Relaxed surfaces of InSb2Y3Ni3 (Imm2)

Miller indices refer to the conventional cell with roughly a = 4.5 Å, b = 13.5 Å, c = 6.4 Å. A slab's termination, or an adsorbate's site, needn't be the most stable one. Unless it was free, the lattice is the bulk crystal's, which may come from another functional.

A (010) slab (2 In, 6 Ni, 4 Sb and 6 Y atoms), relaxed in r2SCAN:
18
Lattice="4.4548 0 0 0 6.3944 0 0 0 26.6774" pbc="T T F"
Y 2.227 0.152 7.684
Sb 2.227 3.379 7.697
Ni 0 4.692 7.802
Ni 2.227 1.616 9.884
In 0 6.359 9.921
Y 0 3.203 9.984
Y 2.227 0.011 12.182
Sb 2.227 3.21 12.244
Ni 0 4.799 12.221
Sb 0 0.013 14.434
Ni 2.227 1.601 14.457
Y 0 3.208 14.496
Y 2.227 0.005 16.693
In 2.227 3.162 16.756
Ni 0 4.813 16.794
Ni 2.227 1.495 18.875
Sb 0 0.182 18.98
Y 0 3.349 18.993

A (001) slab (8 In, 24 Ni, 16 Sb and 24 Y atoms), relaxed in r2SCAN with the first 30 atoms held:
72
Lattice="8.9096 0 0 0 13.6117 0 0 0 28.1606" pbc="T T F"
Y 0 0 12.505
Y 4.455 0 12.505
Sb 2.227 2.275 12.48
Sb 6.682 2.275 12.48
Y 0 4.54 12.468
Y 4.455 4.54 12.468
In 2.227 6.806 12.451
In 6.682 6.806 12.451
Y 0 9.072 12.468
Y 4.455 9.072 12.468
Sb 2.227 11.337 12.48
Sb 6.682 11.337 12.48
Ni 0 2.286 14.044
Ni 4.455 2.286 14.044
Ni 0 11.326 14.044
Ni 4.455 11.326 14.044
Ni 0 6.806 14.116
Ni 4.455 6.806 14.116
In 0 0 15.648
In 4.455 0 15.648
Y 2.227 2.266 15.666
Y 6.682 2.266 15.666
Sb 0 4.531 15.677
Sb 4.455 4.531 15.677
Y 2.227 6.806 15.702
Y 6.682 6.806 15.702
Sb 0 9.08 15.677
Sb 4.455 9.08 15.677
Y 2.227 11.346 15.666
Y 6.682 11.346 15.666
Ni 0 2.351 7.942
Ni 4.455 2.339 8.013
Ni 0 11.257 7.972
In 0 13.591 9.134
In 4.455 0.129 9.277
Sb 4.455 4.542 9.296
Sb 0 4.568 9.283
Y 2.26 6.823 9.289
Y 6.649 6.823 9.289
Sb 0 9.077 9.297
Sb 4.455 9.105 9.294
Y 2.256 11.338 9.338
Y 6.654 11.338 9.338
Y 2.192 2.269 9.352
Y 6.718 2.269 9.352
Ni 2.218 4.598 10.838
Ni 6.691 4.598 10.838
Ni 2.21 9.061 10.839
Ni 6.7 9.061 10.839
Ni 2.239 13.582 10.879
Ni 6.671 13.582 10.879
Ni 2.221 4.534 17.255
Ni 6.688 4.534 17.255
Ni 2.196 9.082 17.271
Ni 6.714 9.082 17.271
Ni 2.194 13.601 17.306
Ni 6.715 13.601 17.306
Y 4.455 0.133 18.839
Sb 2.204 2.249 18.837
Sb 6.705 2.249 18.837
Y 4.455 4.396 18.841
Y 4.455 9.055 18.811
Y 0 0.054 18.911
Y 0 4.4 18.855
In 2.205 6.769 18.863
In 6.704 6.769 18.863
Y 0 9.169 18.874
Sb 2.226 11.396 18.864
Sb 6.683 11.396 18.864
Ni 4.455 11.383 19.991
Ni 4.455 6.745 20.237
Ni 0 6.788 20.258

A (130) slab (8 In, 24 Ni, 16 Sb and 24 Y atoms), relaxed in r2SCAN:
72
Lattice="6.3944 0 0 0 19.0757 0 0 0 28.0391" pbc="T T F"
Ni 1.674 7.863 7.967
Ni 4.807 11.142 7.954
Ni 4.809 17.432 7.995
In 3.223 9.522 9.231
Y 3.075 12.749 9.224
Y 0.129 15.809 9.244
Y 3.211 0.05 9.276
Sb 3.154 3.158 9.29
Y 6.329 3.233 9.287
Y 3.37 6.274 9.296
Sb 0.129 6.364 9.292
Y 0.047 9.519 9.33
Sb 6.312 12.687 9.263
Sb 3.27 15.909 9.261
In 6.325 18.966 9.34
Ni 4.84 1.607 10.822
Ni 1.582 4.748 10.824
Ni 1.608 11.171 10.834
Ni 4.791 14.293 10.789
Ni 1.651 17.526 10.807
Ni 4.867 7.933 10.866
Sb 3.238 0.053 12.415
Sb 0.035 3.224 12.42
In 3.222 6.416 12.435
Y 3.213 9.57 12.415
Y 0.003 12.778 12.436
Sb 3.209 12.756 12.378
Y 3.268 15.939 12.436
In 0.002 15.957 12.381
Y 0.046 0.047 12.465
Y 3.231 3.231 12.469
Y 0.089 6.402 12.484
Sb 0.025 9.593 12.459
Ni 1.608 1.673 14.017
Ni 4.892 4.855 14.036
Ni 1.601 8.057 14.049
Ni 4.798 11.194 13.99
Ni 1.694 14.395 14.003
Ni 4.805 17.578 14.023
Sb 0.041 0.122 15.624
Y 3.243 0.128 15.574
Y 0.07 3.311 15.603
Y 3.2 6.472 15.603
Y 0.016 9.681 15.624
Sb 3.222 9.658 15.58
In 0.025 12.835 15.604
Y 3.286 12.849 15.555
Y 0.034 16.02 15.571
Sb 3.232 16.027 15.619
In 3.199 3.293 15.658
Sb 0.012 6.495 15.661
Ni 4.849 1.724 17.232
Ni 4.805 8.08 17.205
Ni 1.67 11.318 17.173
Ni 4.779 14.503 17.215
Ni 1.643 17.644 17.218
Ni 1.594 4.958 17.251
In 3.128 0.284 18.699
Y 3.244 9.731 18.709
Sb 3.326 12.886 18.748
Y 0.173 12.976 18.743
Sb 6.351 16.093 18.749
Y 0.014 0.125 18.763
Sb 0.072 3.341 18.778
Y 3.327 3.442 18.795
Y 6.273 6.502 18.815
Sb 3.115 6.563 18.776
In 0.026 9.728 18.808
Y 3.132 16.017 18.752
Ni 1.612 1.819 20.044
Ni 1.61 8.109 20.085
Ni 4.871 11.387 20.072

A (132) slab (5 In, 15 Ni, 10 Sb and 15 Y atoms), relaxed in r2SCAN with the first 9 atoms held:
45
Lattice="7.8424 0 0 0.0764 10.9665 0 0 0 24.376" pbc="T T F"
Ni 2.639 0.86 12.158
Y 5.25 1.739 12.209
Sb 2.653 3.581 12.188
Ni 5.264 4.473 12.218
Y 0.06 5.416 12.182
In 5.31 7.254 12.171
Ni 0.105 8.17 12.175
Y 2.704 9.071 12.184
Sb 0.101 10.892 12.194
Sb 2.629 3.619 7.622
Sb 5.378 7.268 7.627
Y 0.046 5.394 7.736
Y 2.771 9.02 7.67
Y 5.164 1.87 7.796
Ni 5.146 4.614 7.798
In 0.226 10.816 7.808
Ni 2.56 0.936 7.887
Ni 7.835 8.186 7.901
Ni 6.506 0.853 9.834
In 6.56 3.64 9.935
Ni 1.312 4.606 9.912
Y 3.971 5.446 9.946
Sb 1.378 7.285 9.922
Ni 3.915 8.223 9.889
Sb 3.953 10.918 9.922
Y 1.289 1.863 9.96
Y 6.53 9.057 9.996
Ni 6.552 0.869 14.423
Y 1.328 1.703 14.418
Sb 6.589 3.552 14.433
Y 3.993 5.436 14.426
Sb 1.381 7.226 14.435
Y 6.585 9.058 14.415
In 4.03 10.909 14.438
Ni 1.355 4.497 14.515
Ni 3.918 8.152 14.477
Ni 5.291 4.508 16.486
Ni 7.881 8.138 16.472
Ni 2.519 0.835 16.588
In 2.895 3.432 16.576
Y 7.871 5.418 16.597
Y 5.42 1.607 16.667
Y 2.758 8.993 16.651
Sb 5.342 7.177 16.773
Sb 0.198 10.788 16.753

A (100) slab (5 In, 15 Ni, 10 Sb and 15 Y atoms), relaxed in r2SCAN:
45
Lattice="6.3944 0 0 0 13.6117 0 0 0 24.2096" pbc="T T F"
Sb 6.326 4.475 7.568
Sb 6.326 9.137 7.568
Y 3.196 0 7.694
Y 3.151 4.594 7.678
Ni 4.981 6.806 7.69
Y 3.151 9.018 7.678
In 6.24 0 7.812
Ni 4.872 2.313 7.872
Ni 4.872 11.299 7.872
Ni 1.68 0 9.793
Ni 1.682 4.517 9.843
Y 0.112 6.806 9.811
Ni 1.682 9.095 9.843
Y 0.037 2.31 9.949
Sb 3.211 2.276 9.874
In 3.286 6.806 9.857
Y 0.037 11.301 9.949
Sb 3.211 11.335 9.874
Y 3.225 0 12.105
In 6.375 0 12.105
Ni 4.758 2.304 12.105
Sb 0.036 4.591 12.105
Y 3.238 4.593 12.105
Ni 4.916 6.806 12.105
Sb 0.036 9.021 12.105
Y 3.238 9.019 12.105
Ni 4.758 11.308 12.105
Y 0.037 2.31 14.261
Sb 3.211 2.276 14.335
Y 0.037 11.301 14.261
Sb 3.211 11.335 14.335
Ni 1.68 0 14.416
Ni 1.682 4.517 14.366
Y 0.112 6.806 14.399
In 3.286 6.806 14.353
Ni 1.682 9.095 14.366
Ni 4.872 2.313 16.337
Ni 4.872 11.299 16.337
In 6.24 0 16.398
Y 3.196 0 16.516
Y 3.151 4.594 16.532
Ni 4.981 6.806 16.52
Y 3.151 9.018 16.532
Sb 6.326 4.475 16.641
Sb 6.326 9.137 16.641

A (031) slab (3 In, 9 Ni, 6 Sb and 9 Y atoms), relaxed in r2SCAN with the first 9 atoms held:
27
Lattice="4.4548 0 0 2.2274 11.7609 0 0 0 24.5823" pbc="T T F"
Sb 2.227 1.318 11.372
In 4.455 5.219 11.35
Sb 2.227 9.166 11.362
Ni 4.455 2.588 12.287
Ni 2.227 6.577 12.314
Ni 4.455 10.448 12.259
Y 2.227 3.922 13.209
Y 4.455 7.87 13.232
Y 2.227 11.759 13.213
In 4.455 0.014 7.803
Sb 2.227 3.96 7.844
Sb 4.455 7.881 7.815
Ni 4.455 5.258 8.383
Ni 2.227 9.081 8.535
Ni 2.227 1.411 8.563
Y 2.227 6.552 9.52
Y 4.455 10.439 9.54
Y 4.455 2.676 9.551
Sb 4.455 2.612 15.037
Sb 2.227 6.487 15.07
In 4.455 10.448 15.129
Ni 4.455 0.071 15.922
Ni 2.227 3.887 15.924
Ni 4.455 7.78 15.9
Y 2.227 9.117 16.839
Y 2.227 1.345 16.888
Y 4.455 5.165 16.872

A (101) slab (3 In, 9 Ni, 6 Sb and 9 Y atoms), relaxed in r2SCAN with the first 9 atoms held:
27
Lattice="7.7932 0 0 -3.8966 6.8058 0 0 0 24.4446" pbc="T T F"
Y 0.125 0 11.326
Y 3.991 2.266 11.305
Y 0.095 4.54 11.305
Ni 5.343 0 12.247
Ni 1.388 2.286 12.206
Ni -2.509 4.52 12.206
In 2.704 0 13.123
Sb -1.169 2.275 13.139
Sb 2.728 4.531 13.139
Y 2.687 0 7.722
Y -1.215 2.249 7.708
Y 2.681 4.557 7.708
Ni 0.104 0 8.636
Ni 3.975 2.287 8.635
Ni 0.079 4.519 8.635
In 5.281 0 9.413
Sb 1.387 2.276 9.467
Sb -2.51 4.529 9.467
Y 5.278 0 14.925
Y 1.44 2.292 14.935
Y -2.457 4.514 14.935
Ni -1.199 2.305 15.906
Ni 2.698 4.501 15.906
Ni 2.794 0 16.11
In 0.127 0 16.597
Sb 4.021 2.267 16.65
Sb 0.124 4.539 16.65

A (110) slab (3 In, 9 Ni, 6 Sb and 9 Y atoms), relaxed in r2SCAN with the first 9 atoms held:
27
Lattice="6.3944 0 0 -3.1972 7.161 0 0 0 27.303" pbc="T T F"
Sb 0.033 4.306 11.884
Y 3.219 4.315 11.886
Ni -1.528 6.468 12.591
Y 0.022 1.461 13.296
Sb 3.231 1.469 13.299
Ni 1.598 3.603 13.997
Y 0.059 5.775 14.708
In 3.202 5.775 14.708
Ni 4.795 0.787 15.419
Sb 0.109 5.776 7.666
Y 3.32 5.606 7.795
Ni 1.798 0.637 8.476
Y -0.079 2.903 8.969
Sb 3.139 2.825 9.068
Ni 1.622 4.948 9.749
In 0.064 0.057 10.448
Y 0.105 7.16 10.505
Ni 4.852 2.22 11.144
Sb 0.028 2.914 16.103
Y 3.239 2.947 16.074
Ni -1.543 5.081 16.889
Y 0.016 0.065 17.496
Sb 3.17 0.119 17.568
Ni 1.726 2.277 18.037
Y 0.007 4.354 18.861
In 3.094 4.393 18.896
Ni 1.509 6.368 19.382

A (011) slab (3 In, 9 Ni, 6 Sb and 9 Y atoms), relaxed in r2SCAN with the first 13 atoms held:
27
Lattice="4.4548 0 0 2.2274 7.5194 0 0 0 32.2171" pbc="T T F"
Y 4.455 5.478 12.464
Ni 2.227 0.71 12.992
Sb 2.227 3.432 13.438
Y 4.455 1.384 14.428
Ni 4.455 4.108 14.849
Sb 4.455 6.834 15.372
Y 2.227 4.779 16.325
Ni 2.227 7.489 16.793
In 4.455 2.721 17.272
Y 2.227 0.677 18.252
Ni 2.227 3.429 18.78
Sb 2.227 6.151 19.225
Y 4.455 4.103 20.215
Sb 2.227 0.587 8.019
Y 2.227 6.002 8.571
Ni 4.455 1.347 8.989
Sb 4.455 4.027 9.602
Y 2.227 2.106 10.631
Ni 2.227 4.821 10.961
In 2.227 7.476 11.439
Ni 4.455 6.826 20.657
Sb 2.227 1.979 21.138
Y 2.227 7.463 22.134
Ni 4.455 2.729 22.467
In 4.455 5.414 23.168
Y 2.227 3.329 23.948
Ni 2.227 5.867 24.391

A (121) slab (4 In, 12 Ni, 8 Sb and 12 Y atoms), relaxed in r2SCAN with the first 14 atoms held:
36
Lattice="7.7932 0 0 -1.3501 7.7253 0 0 0 27.9079" pbc="T T F"
Ni 2.584 4.415 11.654
Y 1.321 6.845 11.961
Sb 0.027 3.983 12.482
Ni 6.54 6.409 12.772
Y 6.538 1.126 13.015
In 3.9 5.995 13.544
Ni 3.934 0.717 13.817
Y 2.641 3.129 14.09
Sb 1.378 0.265 14.634
Ni 0.038 2.685 14.875
Y 6.568 5.115 15.181
Sb 5.274 2.253 15.702
Ni 3.993 4.68 15.992
Y 2.641 7.121 16.235
Y 0.006 6.39 7.96
Sb 6.395 3.73 8.175
Ni 5.194 6.131 8.61
Y 5.208 0.943 8.78
Sb 2.661 5.786 9.263
Ni 2.632 0.407 9.655
Y 1.263 2.939 9.691
In 0.017 0.095 10.293
Ni 6.497 2.44 10.604
Y 5.213 4.894 10.888
Sb 3.906 2.03 11.399
In 1.328 4.271 16.748
Ni 0.035 6.666 17.037
Y 0.143 1.37 17.247
Sb 5.238 6.32 17.852
Ni 5.307 0.977 18.134
Y 3.912 3.397 18.334
Sb 2.766 0.574 18.944
Ni 1.337 2.743 19.11
Y 0.169 5.52 19.375
In 6.598 2.691 19.771
Ni 5.465 4.96 19.971
